Relaxed structures from a DFT study of the reaction H2O → OH* + H* (dissociative adsorption) on bare Mo(110)

They can include metastable forms and reference structures, such as a clean host or a free molecule. Learned potentials proposed many of the starting structures, and made any amorphous part.

A slab (H2Mo64O), relaxed in r2SCAN+rVV10 with the first 32 atoms held:
67
Lattice="10.8912 0 0 -3.6304 10.2683 0 0 0 22.5" pbc="T T F"
Mo 0.908 1.284 6
Mo 3.63 1.284 6
Mo 6.353 1.284 6
Mo 9.076 1.284 6
Mo 0 3.851 6
Mo 2.723 3.851 6
Mo 5.446 3.851 6
Mo 8.168 3.851 6
Mo -0.908 6.418 6
Mo 1.815 6.418 6
Mo 4.538 6.418 6
Mo 7.261 6.418 6
Mo -1.815 8.985 6
Mo 0.908 8.985 6
Mo 3.63 8.985 6
Mo 6.353 8.985 6
Mo 0 0 8.223
Mo 2.723 0 8.223
Mo 5.446 0 8.223
Mo 8.168 0 8.223
Mo -0.908 2.567 8.223
Mo 1.815 2.567 8.223
Mo 4.538 2.567 8.223
Mo 7.261 2.567 8.223
Mo -1.815 5.134 8.223
Mo 0.908 5.134 8.223
Mo 3.63 5.134 8.223
Mo 6.353 5.134 8.223
Mo -2.723 7.701 8.223
Mo 0 7.701 8.223
Mo 2.723 7.701 8.223
Mo 5.446 7.701 8.223
Mo 1.81 6.42 10.443
Mo 0.913 8.981 10.444
Mo 0.901 1.284 10.456
Mo 3.63 1.29 10.459
Mo 6.347 1.29 10.456
Mo 9.075 1.284 10.455
Mo 0.007 3.844 10.456
Mo 2.724 3.843 10.461
Mo 5.452 3.849 10.455
Mo 8.169 3.85 10.455
Mo -0.909 6.416 10.453
Mo 4.539 6.421 10.452
Mo 7.259 6.414 10.456
Mo -1.817 8.982 10.451
Mo 3.632 8.986 10.452
Mo 6.354 8.988 10.456
Mo 3.642 5.18 12.541
Mo -0.918 10.222 12.54
Mo 8.165 0.004 12.585
Mo 4.552 2.529 12.633
Mo -0.888 2.564 12.589
Mo 1.803 2.603 12.633
Mo 7.239 2.57 12.591
Mo -1.811 5.13 12.586
Mo 0.917 5.147 12.59
Mo 6.356 5.137 12.595
Mo 0.012 7.686 12.592
Mo 2.714 7.717 12.591
Mo 5.457 7.705 12.59
Mo 8.158 7.697 12.588
Mo 1.806 10.255 12.592
Mo 7.259 10.266 12.595
O 3.199 2.565 14.613
H 3.264 1.768 15.163
H 3.146 3.357 15.172

A slab (H2Mo64O), relaxed in r2SCAN+rVV10 with the first 32 atoms held:
67
Lattice="10.8912 0 0 -3.6304 10.2683 0 0 0 22.5" pbc="T T F"
Mo 0.908 1.284 6
Mo 3.63 1.284 6
Mo 6.353 1.284 6
Mo 9.076 1.284 6
Mo 0 3.851 6
Mo 2.723 3.851 6
Mo 5.446 3.851 6
Mo 8.168 3.851 6
Mo -0.908 6.418 6
Mo 1.815 6.418 6
Mo 4.538 6.418 6
Mo 7.261 6.418 6
Mo -1.815 8.985 6
Mo 0.908 8.985 6
Mo 3.63 8.985 6
Mo 6.353 8.985 6
Mo 0 0 8.223
Mo 2.723 0 8.223
Mo 5.446 0 8.223
Mo 8.168 0 8.223
Mo -0.908 2.567 8.223
Mo 1.815 2.567 8.223
Mo 4.538 2.567 8.223
Mo 7.261 2.567 8.223
Mo -1.815 5.134 8.223
Mo 0.908 5.134 8.223
Mo 3.63 5.134 8.223
Mo 6.353 5.134 8.223
Mo -2.723 7.701 8.223
Mo 0 7.701 8.223
Mo 2.723 7.701 8.223
Mo 5.446 7.701 8.223
Mo 0.91 8.985 10.449
Mo 0.908 1.284 10.452
Mo 3.617 1.293 10.457
Mo 6.354 1.282 10.451
Mo 9.075 1.284 10.457
Mo 0.012 3.842 10.46
Mo 2.722 3.85 10.452
Mo 5.448 3.852 10.452
Mo 8.168 3.851 10.45
Mo -0.908 6.418 10.451
Mo 1.814 6.419 10.457
Mo 4.536 6.415 10.453
Mo 7.26 6.417 10.453
Mo -1.816 8.983 10.452
Mo 3.632 8.984 10.457
Mo 6.355 8.987 10.453
Mo 5.443 0.003 12.59
Mo 4.549 2.573 12.565
Mo 7.258 2.568 12.586
Mo 9.974 2.561 12.573
Mo -1.815 5.135 12.585
Mo 0.909 5.147 12.572
Mo 3.643 5.147 12.583
Mo 6.355 5.136 12.591
Mo -0.002 7.705 12.587
Mo 2.726 7.706 12.59
Mo 5.448 7.699 12.592
Mo 8.167 7.697 12.591
Mo -0.908 10.256 12.565
Mo 4.536 10.267 12.591
Mo 7.252 10.251 12.582
Mo 1.812 2.569 12.686
O 1.78 2.592 14.974
H 1.725 1.677 15.283
H 2.627 2.947 15.283

A slab (H2Mo64O), relaxed in r2SCAN+rVV10 with the first 32 atoms held:
67
Lattice="10.8912 0 0 -3.6304 10.2683 0 0 0 22.5" pbc="T T F"
Mo 0.908 1.284 6
Mo 3.63 1.284 6
Mo 6.353 1.284 6
Mo 9.076 1.284 6
Mo 0 3.851 6
Mo 2.723 3.851 6
Mo 5.446 3.851 6
Mo 8.168 3.851 6
Mo -0.908 6.418 6
Mo 1.815 6.418 6
Mo 4.538 6.418 6
Mo 7.261 6.418 6
Mo -1.815 8.985 6
Mo 0.908 8.985 6
Mo 3.63 8.985 6
Mo 6.353 8.985 6
Mo 0 0 8.223
Mo 2.723 0 8.223
Mo 5.446 0 8.223
Mo 8.168 0 8.223
Mo -0.908 2.567 8.223
Mo 1.815 2.567 8.223
Mo 4.538 2.567 8.223
Mo 7.261 2.567 8.223
Mo -1.815 5.134 8.223
Mo 0.908 5.134 8.223
Mo 3.63 5.134 8.223
Mo 6.353 5.134 8.223
Mo -2.723 7.701 8.223
Mo 0 7.701 8.223
Mo 2.723 7.701 8.223
Mo 5.446 7.701 8.223
Mo 3.634 1.267 10.446
Mo 9.078 1.283 10.444
Mo -0.001 3.858 10.445
Mo 1.808 6.421 10.437
Mo 7.276 6.42 10.442
Mo 3.629 8.98 10.447
Mo 0.909 1.287 10.457
Mo 6.353 1.28 10.454
Mo 2.729 3.848 10.47
Mo 5.45 3.853 10.47
Mo 8.169 3.855 10.454
Mo -0.908 6.419 10.453
Mo 4.546 6.41 10.466
Mo -1.814 8.981 10.453
Mo 0.907 8.981 10.45
Mo 6.356 8.983 10.456
Mo 0.008 0 12.58
Mo 2.751 0 12.607
Mo 5.468 0.014 12.581
Mo 7.341 2.502 12.585
Mo -0.901 2.567 12.592
Mo 1.782 2.575 12.588
Mo 0.923 5.122 12.589
Mo 6.378 5.093 12.633
Mo 9.035 5.131 12.586
Mo 3.55 5.192 12.611
Mo -2.717 7.698 12.584
Mo 0.01 7.704 12.58
Mo 2.743 7.686 12.59
Mo 5.454 7.709 12.574
Mo 4.548 10.255 12.595
Mo 4.591 2.53 12.662
H 3.08 1.681 13.707
O 4.863 4.282 14.027
H 4.781 4.337 14.986

A slab (H2Mo64O), relaxed in r2SCAN+rVV10 with the first 32 atoms held:
67
Lattice="10.8912 0 0 -3.6304 10.2683 0 0 0 22.5" pbc="T T F"
Mo 0.908 1.284 6
Mo 3.63 1.284 6
Mo 6.353 1.284 6
Mo 9.076 1.284 6
Mo 0 3.851 6
Mo 2.723 3.851 6
Mo 5.446 3.851 6
Mo 8.168 3.851 6
Mo -0.908 6.418 6
Mo 1.815 6.418 6
Mo 4.538 6.418 6
Mo 7.261 6.418 6
Mo -1.815 8.985 6
Mo 0.908 8.985 6
Mo 3.63 8.985 6
Mo 6.353 8.985 6
Mo 0 0 8.223
Mo 2.723 0 8.223
Mo 5.446 0 8.223
Mo 8.168 0 8.223
Mo -0.908 2.567 8.223
Mo 1.815 2.567 8.223
Mo 4.538 2.567 8.223
Mo 7.261 2.567 8.223
Mo -1.815 5.134 8.223
Mo 0.908 5.134 8.223
Mo 3.63 5.134 8.223
Mo 6.353 5.134 8.223
Mo -2.723 7.701 8.223
Mo 0 7.701 8.223
Mo 2.723 7.701 8.223
Mo 5.446 7.701 8.223
Mo -0.003 3.854 10.448
Mo 2.714 3.853 10.444
Mo 8.183 3.855 10.438
Mo 4.535 6.414 10.45
Mo -1.811 8.978 10.448
Mo 0.911 8.97 10.443
Mo 6.355 8.984 10.447
Mo 0.907 1.29 10.451
Mo 3.641 1.28 10.471
Mo 6.354 1.286 10.471
Mo 9.077 1.29 10.455
Mo 5.458 3.845 10.458
Mo -0.908 6.418 10.455
Mo 1.813 6.417 10.452
Mo 7.261 6.417 10.455
Mo 3.63 8.982 10.454
Mo 0.001 0.006 12.586
Mo 7.278 2.538 12.639
Mo 1.807 2.572 12.599
Mo 4.487 2.621 12.639
Mo 9.95 2.561 12.587
Mo 0.913 5.13 12.58
Mo 3.642 5.118 12.583
Mo 6.352 5.138 12.573
Mo 9.066 5.122 12.584
Mo -2.701 7.694 12.58
Mo 0.009 7.711 12.593
Mo 2.718 7.731 12.593
Mo 5.448 7.689 12.593
Mo -0.902 10.249 12.592
Mo 1.883 10.224 12.631
Mo 4.629 10.207 12.588
H 3.042 1.642 13.721
O 5.801 1.66 14.035
H 5.737 1.709 14.995

A slab (H2Mo64O), relaxed in r2SCAN+rVV10 with the first 32 atoms held:
67
Lattice="10.8912 0 0 -3.6304 10.2683 0 0 0 22.5" pbc="T T F"
Mo 0.908 1.284 6
Mo 3.63 1.284 6
Mo 6.353 1.284 6
Mo 9.076 1.284 6
Mo 0 3.851 6
Mo 2.723 3.851 6
Mo 5.446 3.851 6
Mo 8.168 3.851 6
Mo -0.908 6.418 6
Mo 1.815 6.418 6
Mo 4.538 6.418 6
Mo 7.261 6.418 6
Mo -1.815 8.985 6
Mo 0.908 8.985 6
Mo 3.63 8.985 6
Mo 6.353 8.985 6
Mo 0 0 8.223
Mo 2.723 0 8.223
Mo 5.446 0 8.223
Mo 8.168 0 8.223
Mo -0.908 2.567 8.223
Mo 1.815 2.567 8.223
Mo 4.538 2.567 8.223
Mo 7.261 2.567 8.223
Mo -1.815 5.134 8.223
Mo 0.908 5.134 8.223
Mo 3.63 5.134 8.223
Mo 6.353 5.134 8.223
Mo -2.723 7.701 8.223
Mo 0 7.701 8.223
Mo 2.723 7.701 8.223
Mo 5.446 7.701 8.223
Mo 6.354 1.276 10.446
Mo 2.719 3.867 10.446
Mo 8.166 3.851 10.445
Mo -0.906 6.423 10.446
Mo 0.914 8.982 10.437
Mo 6.338 8.983 10.442
Mo 0.903 1.282 10.471
Mo 3.624 1.286 10.47
Mo 9.075 1.279 10.454
Mo 5.445 3.848 10.457
Mo 0 3.854 10.454
Mo 1.815 6.422 10.45
Mo 4.537 6.422 10.454
Mo 7.258 6.42 10.456
Mo -1.824 8.992 10.466
Mo 3.631 8.984 10.453
Mo 5.43 0.012 12.59
Mo 8.209 0.002 12.586
Mo 10.867 0.042 12.633
Mo 4.571 2.559 12.588
Mo 7.253 2.566 12.592
Mo 9.903 2.632 12.585
Mo 0.885 5.12 12.582
Mo 3.601 5.133 12.607
Mo 6.345 5.134 12.58
Mo 9.066 5.146 12.595
Mo -0.02 7.716 12.59
Mo 2.713 7.698 12.579
Mo 5.44 7.704 12.584
Mo 8.16 7.693 12.574
Mo -0.826 10.211 12.611
Mo 1.762 2.604 12.662
H 3.273 3.453 13.708
O 1.49 0.85 14.028
H 1.577 0.785 14.985

A slab (H2Mo64O), relaxed in r2SCAN+rVV10 with the first 32 atoms held:
67
Lattice="10.8912 0 0 -3.6304 10.2683 0 0 0 22.5" pbc="T T F"
Mo 0.908 1.284 6
Mo 3.63 1.284 6
Mo 6.353 1.284 6
Mo 9.076 1.284 6
Mo 0 3.851 6
Mo 2.723 3.851 6
Mo 5.446 3.851 6
Mo 8.168 3.851 6
Mo -0.908 6.418 6
Mo 1.815 6.418 6
Mo 4.538 6.418 6
Mo 7.261 6.418 6
Mo -1.815 8.985 6
Mo 0.908 8.985 6
Mo 3.63 8.985 6
Mo 6.353 8.985 6
Mo 0 0 8.223
Mo 2.723 0 8.223
Mo 5.446 0 8.223
Mo 8.168 0 8.223
Mo -0.908 2.567 8.223
Mo 1.815 2.567 8.223
Mo 4.538 2.567 8.223
Mo 7.261 2.567 8.223
Mo -1.815 5.134 8.223
Mo 0.908 5.134 8.223
Mo 3.63 5.134 8.223
Mo 6.353 5.134 8.223
Mo -2.723 7.701 8.223
Mo 0 7.701 8.223
Mo 2.723 7.701 8.223
Mo 5.446 7.701 8.223
Mo 9.079 1.286 10.446
Mo -0.005 3.856 10.437
Mo 5.462 3.853 10.445
Mo 8.172 3.852 10.45
Mo 1.808 6.417 10.446
Mo -1.812 8.971 10.442
Mo 3.631 8.983 10.445
Mo 0.917 1.279 10.465
Mo 3.63 1.279 10.47
Mo 6.356 1.285 10.454
Mo 2.727 3.845 10.47
Mo -0.909 6.418 10.451
Mo 4.535 6.415 10.457
Mo 7.265 6.418 10.453
Mo 0.903 8.982 10.454
Mo 6.356 8.983 10.455
Mo 7.256 2.541 12.581
Mo -0.887 2.555 12.589
Mo 1.735 2.624 12.61
Mo 0.925 5.123 12.59
Mo 6.362 5.107 12.606
Mo 9.074 5.125 12.579
Mo 3.611 5.163 12.587
Mo -2.72 7.696 12.584
Mo -0.01 7.74 12.586
Mo 2.724 7.695 12.592
Mo 5.447 7.694 12.58
Mo 1.904 10.214 12.585
Mo -0.859 10.259 12.634
Mo 4.553 10.264 12.596
Mo 7.255 10.257 12.572
Mo 4.59 2.529 12.662
H 4.885 4.238 13.709
O 3.029 1.69 14.028
H 2.945 1.753 14.985
